Relaxed point defects in Ca4Zn2As2Te3 (P-3m1)

Each is one defect in a periodic cell, named by the atoms that it adds and removes. Nearby atoms may have rearranged, and its site needn't be the most stable one. Unless it was free, the lattice is the bulk crystal's, which may come from another functional.

One Te vacancy (As14Ca28Te20Zn14, net moment 0.2 μB), relaxed in r2SCAN+rVV10:
76
Lattice="-8.6148 -7.4606 0 10.7685 -3.7303 0 -19.3833 -3.7303 18.1313" pbc="T T T"
Zn -0.005 -9.948 0.919
Zn -6.461 -6.217 0.909
Zn -2.16 -6.222 0.917
Zn 2.161 -6.22 0.917
Zn 6.463 -6.213 0.919
Zn -0.001 -2.479 0.917
Zn 4.31 -2.491 0.919
As -6.459 -8.702 1.647
As 2.154 -8.707 1.647
As -4.31 -4.973 1.647
As 0 -4.974 1.64
As -2.168 -8.7 1.653
As 4.311 -4.988 1.653
As -2.143 -1.233 1.653
Ca -2.154 -11.191 3.381
Ca -0.012 -7.461 3.375
Ca -8.565 -7.435 3.397
Ca -4.354 -7.43 3.397
Ca -6.464 -3.786 3.397
Ca -2.148 -3.72 3.375
Ca 2.16 -3.741 3.375
Te -8.594 -9.926 5.277
Te -4.315 -9.919 5.279
Te -10.74 -6.225 5.279
Te -2.183 -6.21 5.277
Te 2.162 -6.246 5.277
Te -4.329 -2.508 5.279
Ca -6.458 -8.649 7.138
Ca -8.569 -5.003 7.138
Ca -4.356 -4.999 7.138
Ca -15.083 -8.693 7.168
Ca -10.774 -8.716 7.168
Ca -2.14 -8.703 7.168
Ca 0 -4.974 7.163
Te -10.788 -11.207 9.038
Te -6.466 -11.166 9.038
Te -8.61 -7.46 9.046
Te -4.31 -7.457 9.046
Te -10.745 -3.739 9.038
Te -6.463 -3.735 9.046
Te -12.922 -7.461 9.056
Ca -8.624 -9.952 10.944
Ca -17.229 -9.937 10.944
Ca -2.145 -6.223 10.944
Ca -12.92 -9.951 10.951
Ca -15.08 -6.217 10.951
Ca -10.766 -6.214 10.951
Ca -6.461 -6.217 10.959
Te -12.917 -12.437 12.839
Te -19.383 -8.704 12.838
Te -15.075 -8.704 12.838
Te -10.769 -8.703 12.838
Te -6.466 -8.707 12.839
Te -12.923 -4.974 12.838
Te -8.615 -4.968 12.839
Ca -19.386 -11.19 14.744
Ca -15.074 -11.19 14.742
Ca -10.767 -11.189 14.744
Ca -17.229 -7.463 14.744
Ca -12.922 -7.461 14.745
Ca -8.617 -7.459 14.742
Ca -15.076 -3.733 14.742
As -15.076 -13.678 16.49
As -21.539 -9.947 16.494
As -17.229 -9.95 16.494
As -12.92 -9.947 16.496
As -19.381 -6.216 16.494
As -15.076 -6.22 16.496
As -10.771 -6.215 16.496
Zn -21.54 -12.434 17.224
Zn -17.231 -12.436 17.211
Zn -23.691 -8.702 17.211
Zn -19.383 -8.704 17.218
Zn -15.075 -8.707 17.224
Zn -10.766 -8.702 17.224
Zn -17.227 -4.974 17.211
